Relaxed structures from a DFT study of gaseous GeH2(OH2); name: aquadihydridogermanium

They can include metastable forms and fragments. An ion may have rearranged or come apart. Learned potentials proposed many of the starting structures.

The neutral form of GeH2(OH2) (1 Ge, 4 H and 1 O atoms, singlet), relaxed in ωB97X-D3(BJ):
6
pbc="F F F"
Ge 0.505 -0.134 -1.247
H 0.872 -1.383 -0.319
H 1.574 0.786 -0.517
O -0.868 0.491 0.426
H -0.411 0.28 1.247
H -1.671 -0.04 0.409

The cation of GeH2(OH2) (1 Ge, 4 H and 1 O atoms, charge +1, doublet), relaxed in ωB97X-D3(BJ):
6
pbc="F F F"
Ge 0.927 -0.339 -0.56
H 1.546 -0.905 0.725
H 1.251 1.102 -0.976
O -0.875 0.053 0.215
H -1.337 -0.559 0.807
H -1.512 0.648 -0.21

The anion of GeH2(OH2) (1 Ge, 4 H and 1 O atoms, charge -1, doublet), relaxed in ωB97X-D3(BJ):
6
pbc="F F F"
Ge -1.551 -1.313 0.065
H -0.091 -1.258 0.775
H -1.292 0.092 -0.709
O 1.292 1.103 -0.065
H 1.214 0.277 0.434
H 0.427 1.1 -0.501

The neutral form of GeH(OH2) (1 Ge, 3 H and 1 O atoms, doublet), relaxed in ωB97X-D3(BJ):
5
pbc="F F F"
Ge -0.256 -0.061 -1.561
H -1.62 -0.293 -0.755
O 0.658 -0.172 0.524
H 1.282 0.552 0.645
H -0.064 -0.027 1.146

The cation of GeH(OH2) (1 Ge, 3 H and 1 O atoms, charge +1, singlet), relaxed in ωB97X-D3(BJ):
5
pbc="F F F"
Ge 0.112 0.008 -1.493
H -1.367 -0.425 -1.16
O 0.366 0.117 0.519
H 1.198 0.372 0.945
H -0.309 -0.073 1.188

The anion of GeH(OH2) (1 Ge, 3 H and 1 O atoms, charge -1, triplet), relaxed in ωB97X-D3(BJ):
5
pbc="F F F"
Ge -2.052 0.343 -0.002
H -1.057 -0.407 1.058
O 1.446 -0.046 -0.352
H 0.772 -0.284 0.305
H 0.891 0.395 -1.009
